Relaxed surfaces of V3As (Pm-3n)

Miller indices refer to the conventional cell with roughly a = 4.7 Å. A slab's termination, or an adsorbate's site, needn't be the most stable one. Unless it was free, the lattice is the bulk crystal's, which may come from another functional.

A (211) slab with As4 beyond the crystal's formula (As14V30), relaxed in r2SCAN:
44
Lattice="6.653 0 0 0 8.1482 0 0 0 26.0832" pbc="T T F"
As 0.099 0.021 7.533
As 6.554 4.095 7.533
V 0.889 2.135 8.719
V 5.764 6.209 8.719
V 5.015 3.187 9.216
V 1.638 7.261 9.216
As 3.306 1.296 9.275
As 3.347 5.37 9.275
V 5.86 0.731 9.74
V 0.793 4.805 9.74
V 2.487 3.367 10.649
V 4.166 7.441 10.649
V 1.627 0.645 11.081
V 5.026 4.719 11.081
As 0.02 2.72 11.155
As 6.633 6.794 11.155
V 4.157 2.053 11.613
V 2.496 6.127 11.613
V 5.82 0.671 12.557
V 0.833 4.745 12.557
As 3.326 0 13.042
V 1.694 2.037 13.042
As 3.326 4.074 13.042
V 4.959 6.111 13.042
V 5.82 3.403 13.526
V 0.833 7.477 13.526
V 4.157 2.021 14.471
V 2.496 6.095 14.471
As 0.02 1.354 14.928
As 6.633 5.428 14.928
V 1.627 3.429 15.002
V 5.026 7.503 15.002
V 2.487 0.708 15.434
V 4.166 4.782 15.434
V 5.86 3.343 16.343
V 0.793 7.417 16.343
As 3.306 2.778 16.809
As 3.347 6.853 16.809
V 5.015 0.887 16.867
V 1.638 4.961 16.867
V 0.889 1.94 17.364
V 5.764 6.014 17.364
As 0.099 4.053 18.55
As 6.554 8.127 18.55

A (211) slab with As10 beyond the crystal's formula (As30V60), relaxed in r2SCAN:
90
Lattice="6.653 0 0 0 16.2963 0 0 0 29.9243" pbc="T T F"
As 3.06 1.448 9.392
As 3.415 5.503 9.435
As 3.372 13.582 9.437
As 3.228 9.522 9.452
As 6.077 0.616 9.84
V 2.479 3.551 10.637
V 4.239 7.576 10.645
V 2.426 11.622 10.641
V 4.164 15.655 10.582
V 1.644 0.493 11.084
V 4.95 4.611 11.135
V 1.688 8.627 11.134
V 4.931 12.683 11.127
As 0.078 2.823 11.239
As 6.642 6.74 11.201
As 0.009 10.796 11.193
As 6.651 14.759 11.228
V 4.173 2.113 11.571
V 2.538 6.182 11.67
V 4.112 10.225 11.664
V 2.514 14.279 11.679
V 5.846 0.671 12.523
V 0.862 4.79 12.629
V 5.81 8.8 12.577
V 0.851 12.835 12.588
As 3.35 0.023 13.039
V 1.697 2.013 13.003
V 4.959 6.085 13.012
V 1.693 10.148 13.007
V 4.935 14.233 12.983
As 3.315 4.07 13.07
As 3.345 8.153 13.082
As 3.309 12.217 13.08
V 5.819 3.41 13.54
V 0.834 7.487 13.545
V 5.812 11.545 13.534
V 0.828 15.639 13.525
V 4.162 2.033 14.483
V 2.498 6.103 14.483
V 4.162 10.175 14.474
V 2.494 14.254 14.472
As 6.65 13.581 14.939
As 0 1.358 14.962
V 1.647 3.39 14.968
As 0.003 5.431 14.986
V 5.02 7.477 14.966
As 0 9.506 14.962
V 1.633 11.535 14.959
V 5.006 15.622 14.957
V 2.491 0.683 15.441
V 4.155 12.91 15.441
V 4.159 4.759 15.452
V 2.491 8.837 15.45
V 5.825 3.373 16.4
V 0.841 7.467 16.39
V 5.819 11.525 16.38
V 0.834 15.602 16.385
As 3.344 6.796 16.844
As 3.308 10.859 16.842
V 4.956 0.703 16.921
As 3.303 2.693 16.885
V 1.718 4.78 16.942
V 4.96 8.864 16.918
V 1.694 12.927 16.912
As 3.338 14.943 16.854
V 5.802 6.178 17.336
V 0.843 10.213 17.347
V 5.791 14.223 17.295
V 0.807 2.045 17.401
V 4.139 4.734 18.246
V 2.541 8.788 18.26
V 4.114 12.831 18.254
V 2.48 0.603 18.354
As 0.002 4.253 18.696
As 6.644 8.216 18.732
As 0.011 12.272 18.723
As 6.575 16.189 18.685
V 5.009 2.223 18.84
V 1.722 6.329 18.798
V 4.965 10.386 18.79
V 1.703 14.401 18.789
V 2.489 3.358 19.342
V 4.227 7.39 19.283
V 2.414 11.436 19.28
V 4.174 15.461 19.287
As 0.576 2.1 20.084
As 3.593 1.268 20.532
As 3.281 5.43 20.488
As 3.425 9.49 20.472
As 3.238 13.509 20.489

A (211) slab with As12 beyond the crystal's formula (As32V60), relaxed in r2SCAN:
92
Lattice="6.653 0 0 0 16.2963 0 0 0 29.9243" pbc="T T F"
As 4.401 3.346 9.058
As 2.931 1.173 9.223
As 3.235 5.605 9.362
As 3.374 13.555 9.433
As 3.252 9.511 9.463
As 5.983 0.734 9.842
V 2.419 11.604 10.638
V 4.145 15.628 10.563
V 2.384 3.527 10.656
V 4.29 7.565 10.668
V 1.613 0.565 11.104
V 5.004 4.707 11.08
V 1.691 8.621 11.125
V 4.937 12.679 11.13
As 0.017 6.726 11.211
As 0.011 10.785 11.185
As 6.646 14.794 11.222
As 0.073 2.844 11.327
V 4.143 2.112 11.467
V 2.582 6.157 11.679
V 4.118 10.225 11.669
V 2.497 14.285 11.667
V 5.811 0.686 12.52
V 5.817 8.788 12.572
V 0.844 12.837 12.567
V 0.884 4.796 12.657
As 3.331 0.029 13.027
V 1.699 2.02 13.036
V 4.981 6.087 13.032
V 1.698 10.141 12.998
V 4.916 14.24 12.967
As 3.346 4.06 13.052
As 3.353 8.145 13.081
As 3.301 12.217 13.074
V 5.805 11.544 13.524
V 0.812 15.646 13.527
V 5.826 3.423 13.582
V 0.848 7.487 13.559
V 4.163 2.034 14.467
V 2.507 6.102 14.486
V 4.16 10.174 14.475
V 2.481 14.257 14.459
As 6.638 13.573 14.914
V 4.994 15.616 14.947
As 0 1.358 14.962
V 1.659 3.397 14.977
As 0.015 5.44 15.01
V 5.023 7.483 14.972
As 0 9.506 14.962
V 1.63 11.53 14.953
V 2.493 8.838 15.449
V 4.146 12.91 15.438
V 2.49 0.682 15.458
V 4.172 4.755 15.465
V 0.827 15.589 16.342
V 5.841 3.366 16.397
V 0.848 7.468 16.4
V 5.805 11.526 16.365
As 3.3 10.867 16.843
V 4.954 0.696 16.888
As 3.322 2.687 16.897
As 3.352 6.795 16.85
V 4.955 8.871 16.926
V 1.672 12.925 16.892
As 3.307 14.953 16.872
V 1.737 4.772 16.957
V 5.769 14.216 17.267
V 0.842 2.03 17.405
V 5.809 6.175 17.357
V 0.836 10.224 17.352
V 4.071 12.856 18.245
V 4.156 4.728 18.257
V 2.534 8.787 18.255
V 2.51 0.604 18.457
As 6.58 16.168 18.597
As 0.007 4.218 18.703
As 6.642 8.227 18.739
As 6.636 12.286 18.713
V 5.04 2.151 18.821
V 1.716 6.333 18.795
V 4.962 10.391 18.799
V 1.648 14.306 18.844
V 4.234 7.409 19.286
V 2.363 11.447 19.256
V 4.269 15.485 19.269
V 2.508 3.384 19.361
As 0.669 1.982 20.083
As 3.279 5.457 20.491
As 3.401 9.501 20.461
As 3.418 13.407 20.563
As 3.722 1.543 20.701
As 2.251 15.666 20.866

A (211) slab with As8V2 beyond the crystal's formula (As28V62), relaxed in r2SCAN:
90
Lattice="8.1482 0 0 0 13.3059 0 0 0 26.0832" pbc="T T F"
As 8.141 13.095 7.402
As 4 0.223 7.479
As 0.04 6.561 7.517
As 4.106 6.746 7.514
V 5.867 12.016 7.535
V 6.258 0.903 8.682
V 2.144 5.754 8.709
V 6.224 7.515 8.707
V 2.086 12.385 8.776
V 3.209 1.689 9.235
V 7.27 5.023 9.198
V 3.184 8.267 9.206
As 5.42 9.978 9.205
As 1.288 3.346 9.273
As 5.384 3.326 9.274
As 1.309 9.974 9.288
V 7.382 11.662 9.278
V 0.72 0.764 9.695
V 4.804 5.862 9.738
V 0.73 7.435 9.743
V 4.786 12.521 9.721
V 3.369 4.167 10.645
V 3.38 10.832 10.643
V 7.447 2.475 10.662
V 7.45 9.135 10.662
V 4.709 1.651 11.084
V 0.642 5.016 11.087
V 4.719 8.288 11.051
V 0.678 11.671 11.14
As 2.715 -0.001 11.158
As 6.778 0.025 11.151
As 2.719 6.63 11.151
As 6.794 6.671 11.154
V 2.043 2.503 11.621
V 6.133 4.158 11.609
V 2.06 9.137 11.621
V 6.121 10.817 11.594
V 0.673 0.833 12.546
V 4.744 5.816 12.554
V 0.673 7.485 12.551
V 4.747 12.471 12.566
V 6.111 1.692 13.049
As 0 3.326 13.042
As 4.074 3.326 13.042
V 2.037 4.961 13.035
V 6.094 8.349 13.035
As 0 9.979 13.042
As 4.074 9.979 13.042
V 2.054 11.61 13.048
V 3.404 0.837 13.529
V 7.475 5.82 13.537
V 3.402 7.488 13.517
V 7.475 12.474 13.532
V 2.015 2.495 14.474
V 6.105 4.15 14.462
V 2.027 9.142 14.49
V 6.089 10.822 14.462
As 5.429 0.023 14.932
As 1.37 6.628 14.933
As 5.433 6.654 14.925
V 7.47 8.288 14.943
As 1.355 13.288 14.929
V 7.506 1.637 14.996
V 3.439 5.002 14.999
V 3.429 11.671 15.033
V 4.779 2.486 15.438
V 0.701 4.178 15.421
V 4.768 9.127 15.44
V 0.698 10.824 15.421
V 3.344 0.791 16.345
V 7.418 12.524 16.34
V 7.429 5.889 16.388
V 3.363 7.438 16.362
As 2.764 3.327 16.81
As 6.86 3.307 16.81
V 4.94 4.964 16.848
V 0.766 8.297 16.805
As 6.839 9.985 16.795
V 0.878 1.63 16.885
As 2.728 9.981 16.878
V 4.964 11.692 16.877
V 6.062 7.574 17.307
V 6.004 0.899 17.374
V 1.89 5.75 17.402
V 1.924 12.444 17.376
V 2.281 7.943 18.549
As 8.108 0.092 18.567
As 4.148 6.43 18.604
As 4.043 13.213 18.569
As 0.007 6.864 18.681

A (211) slab with As6 beyond the crystal's formula (As26V60), relaxed in r2SCAN:
86
Lattice="8.1482 0 0 0 13.3059 0 0 0 26.0832" pbc="T T F"
As 4.094 0.101 7.52
As 0.045 6.596 7.519
As 0.022 13.209 7.532
V 6.206 0.906 8.713
V 2.139 12.405 8.707
V 6.324 7.581 8.839
V 2.036 5.743 8.854
V 3.187 1.635 9.206
V 7.228 5.067 9.206
V 3.274 8.198 9.234
As 5.37 9.958 9.229
V 7.264 11.659 9.201
As 1.279 3.321 9.279
As 5.357 3.342 9.254
As 1.341 9.972 9.278
V 0.734 0.789 9.738
V 4.818 12.509 9.721
V 4.785 5.93 9.751
V 0.723 7.425 9.775
V 3.37 4.189 10.644
V 3.382 10.813 10.645
V 7.432 2.491 10.654
V 7.446 9.133 10.654
As 6.795 0.019 11.139
V 4.719 1.637 11.063
V 0.637 5.028 11.086
V 4.705 8.289 11.071
V 0.651 11.667 11.069
As 2.727 13.283 11.137
As 2.711 6.635 11.205
As 6.786 6.672 11.2
V 2.054 2.499 11.616
V 6.116 4.168 11.605
V 2.062 9.146 11.626
V 6.132 10.808 11.608
V 0.671 0.836 12.535
V 4.743 12.465 12.534
V 4.743 5.816 12.581
V 0.674 7.488 12.576
V 6.114 1.703 13.024
As 0 3.326 13.042
As 4.074 3.326 13.042
As 0 9.979 13.042
As 4.074 9.979 13.042
V 2.04 11.608 13.02
V 2.034 4.95 13.059
V 6.108 8.35 13.063
V 3.405 0.837 13.502
V 7.477 5.817 13.549
V 3.405 7.494 13.549
V 7.474 12.471 13.507
V 2.032 2.485 14.478
V 6.094 4.154 14.467
V 2.016 9.151 14.475
V 6.087 10.813 14.457
As 5.437 0.018 14.878
As 1.353 6.634 14.944
As 5.421 6.676 14.946
As 1.362 13.287 14.884
V 7.511 1.625 14.997
V 3.429 5.016 15.02
V 7.497 8.292 15.014
V 3.443 11.67 15.012
V 4.778 2.464 15.439
V 0.716 4.162 15.43
V 4.767 9.146 15.438
V 0.702 10.826 15.429
V 3.363 0.723 16.332
V 7.414 5.864 16.345
V 7.425 12.534 16.308
V 3.33 7.45 16.362
As 2.791 3.311 16.829
As 6.869 3.332 16.804
As 6.807 9.987 16.805
V 4.874 11.761 16.849
V 0.92 1.586 16.877
V 4.961 5.018 16.877
V 0.884 8.299 16.882
As 2.778 10.001 16.855
V 6.112 0.91 17.229
V 1.824 12.378 17.244
V 1.942 5.747 17.37
V 6.009 7.554 17.376
As 8.103 0.057 18.564
As 4.055 6.551 18.563
As 8.127 6.75 18.551
